Relaxed surfaces of CsC8 (Fddd)

Miller indices refer to the conventional cell with roughly a = 4.9 Å, b = 8.6 Å, c = 24.0 Å. A slab's termination, or an adsorbate's site, needn't be the most stable one. Unless it was free, the lattice is the bulk crystal's, which may come from another functional.

A (001) slab (32 C and 4 Cs atoms), relaxed in r2SCAN with the first 19 atoms held:
36
Lattice="4.9507 0 0 -0.0023 8.5735 0 0 0 28.3563" pbc="T T F"
Cs 1.234 2.152 6.972
C 3.713 0.715 9.91
C 2.474 1.43 9.934
C 4.95 1.43 9.934
C 0 2.857 9.934
C 2.475 2.857 9.934
C 3.712 3.572 9.91
C 1.237 5.002 9.91
C 2.473 5.717 9.934
C 4.949 5.717 9.934
C -0.001 7.144 9.934
C 2.474 7.144 9.934
C 1.235 7.858 9.91
C 1.238 0.715 9.958
C 1.236 3.572 9.958
C 3.712 5.002 9.958
C 3.71 7.858 9.958
Cs 3.712 2.143 12.928
Cs 1.236 6.43 12.928
C 1.238 0.715 15.908
C 3.712 0.716 15.936
C 4.95 1.433 15.934
C 1.237 3.574 15.941
C 3.711 5 15.941
C -0.001 7.141 15.935
C 1.237 7.857 15.936
C 3.711 7.858 15.908
C 2.476 1.432 15.955
C 2.475 2.86 15.959
C 4.949 2.86 15.96
C 3.711 3.573 15.962
C 1.237 5 15.962
C -0.001 5.714 15.961
C 2.473 5.714 15.96
C 2.473 7.141 15.956
Cs 0.002 0.003 18.904

A (001) slab with O added as an adsorbate (32 C, 4 Cs and 1 O atoms), relaxed in r2SCAN with the first 19 atoms held:
37
Lattice="4.9507 0 0 -0.0023 8.5735 0 0 0 28.3563" pbc="T T F"
Cs 1.234 2.152 6.972
C 3.713 0.715 9.91
C 2.474 1.43 9.934
C 4.95 1.43 9.934
C 0 2.857 9.934
C 2.475 2.857 9.934
C 3.712 3.572 9.91
C 1.237 5.002 9.91
C 2.473 5.717 9.934
C 4.949 5.717 9.934
C -0.001 7.144 9.934
C 2.474 7.144 9.934
C 1.235 7.858 9.91
C 1.238 0.715 9.958
C 1.236 3.572 9.958
C 3.712 5.002 9.958
C 3.71 7.858 9.958
Cs 3.712 2.143 12.928
Cs 1.236 6.43 12.928
C 0.746 0.494 15.854
C 3.22 0.494 15.862
C 1.983 1.209 15.859
C 4.459 1.216 15.901
C 1.983 2.635 15.886
C 0.748 3.356 15.927
C 3.216 3.356 15.944
C 4.456 6.932 15.908
C 0.739 7.632 15.898
C 3.223 7.631 15.881
C 4.458 2.632 15.955
C 0.758 4.764 15.986
C 3.206 4.765 15.984
C 1.982 5.474 15.968
C 1.981 6.92 15.965
C 4.456 5.497 16.412
O 4.456 5.544 17.802
Cs 4.458 7.89 18.89

A (001) slab with O added as an adsorbate (32 C, 4 Cs and 1 O atoms), relaxed in r2SCAN with the first 19 atoms held:
37
Lattice="4.9507 0 0 -0.0023 8.5735 0 0 0 28.3563" pbc="T T F"
Cs 0.005 0.006 6.97
C 3.714 0.714 9.934
C 2.475 1.43 9.91
C 4.949 1.429 9.934
C -0.001 2.857 9.91
C 2.476 2.858 9.934
C 3.711 3.572 9.934
C 1.237 5.001 9.934
C -0.001 5.716 9.91
C 2.473 5.716 9.934
C -0.001 7.145 9.934
C 2.473 7.144 9.91
C 1.234 7.859 9.934
C 1.237 0.714 9.958
C 1.237 3.573 9.958
C 3.711 5 9.958
C 3.711 7.86 9.958
Cs 3.712 2.143 12.928
Cs 1.236 6.43 12.928
C 1.268 1.107 15.907
C 0.035 1.809 15.902
C 2.501 1.808 15.899
C 0.029 3.244 15.863
C 2.506 3.244 15.861
C 1.267 3.967 15.875
C 3.743 3.958 15.862
C 1.267 5.382 15.944
C 3.742 5.385 15.881
C 0.025 6.105 15.944
C 2.509 6.105 15.94
C 3.743 1.097 15.967
C 0.014 7.514 15.991
C 2.518 7.514 15.988
C 3.742 8.225 15.954
C 1.266 8.248 16.415
O 1.268 8.299 17.805
Cs 1.354 2.058 18.903

A (001) slab with O added as an adsorbate (32 C, 4 Cs and 1 O atoms), relaxed in r2SCAN with the first 19 atoms held:
37
Lattice="4.9507 0 0 -0.0023 8.5735 0 0 0 28.3563" pbc="T T F"
Cs 0.005 0.006 6.97
C 3.714 0.714 9.934
C 2.475 1.43 9.91
C 4.949 1.429 9.934
C -0.001 2.857 9.91
C 2.476 2.858 9.934
C 3.711 3.572 9.934
C 1.237 5.001 9.934
C -0.001 5.716 9.91
C 2.473 5.716 9.934
C -0.001 7.145 9.934
C 2.473 7.144 9.91
C 1.234 7.859 9.934
C 1.237 0.714 9.958
C 1.237 3.573 9.958
C 3.711 5 9.958
C 3.711 7.86 9.958
Cs 3.712 2.143 12.928
Cs 1.236 6.43 12.928
C 0.754 0.484 15.88
C 3.231 0.484 15.886
C 1.993 1.195 15.862
C 4.469 1.203 15.913
C 1.992 2.623 15.857
C 4.468 2.623 15.936
C 0.756 3.346 15.887
C 3.227 3.346 15.906
C 0.764 4.76 15.932
C 3.219 4.76 15.928
C 1.991 5.472 15.919
C 0.746 7.625 15.944
C 3.235 7.624 15.928
C 1.991 6.914 15.972
C 4.466 6.929 15.978
C 4.466 5.477 16.404
O 4.463 5.433 17.809
Cs 1.987 4.972 19.022

A (001) slab (32 C and 4 Cs atoms), relaxed in r2SCAN with the first 19 atoms held:
36
Lattice="4.9507 0 0 -0.0023 8.5735 0 0 0 28.3563" pbc="T T F"
Cs 0.005 0.006 6.97
C 3.714 0.714 9.934
C 2.475 1.43 9.91
C 4.949 1.429 9.934
C -0.001 2.857 9.91
C 2.476 2.858 9.934
C 3.711 3.572 9.934
C 1.237 5.001 9.934
C -0.001 5.716 9.91
C 2.473 5.716 9.934
C -0.001 7.145 9.934
C 2.473 7.144 9.91
C 1.234 7.859 9.934
C 1.237 0.714 9.958
C 1.237 3.573 9.958
C 3.711 5 9.958
C 3.711 7.86 9.958
Cs 3.712 2.143 12.928
Cs 1.236 6.43 12.928
C 1.236 0.71 15.907
C 2.475 1.425 15.93
C 4.947 1.425 15.93
C 2.474 2.857 15.927
C 4.947 2.858 15.926
C 1.235 3.573 15.9
C 3.71 3.573 15.947
C 3.71 5.003 15.925
C 3.709 7.855 15.93
C 3.711 0.71 15.951
C 1.235 5.004 15.953
C 2.472 5.715 15.955
C 4.948 5.715 15.955
C 2.472 7.142 15.957
C 4.947 7.142 15.957
C 1.234 7.853 15.957
Cs 1.236 2.171 18.871
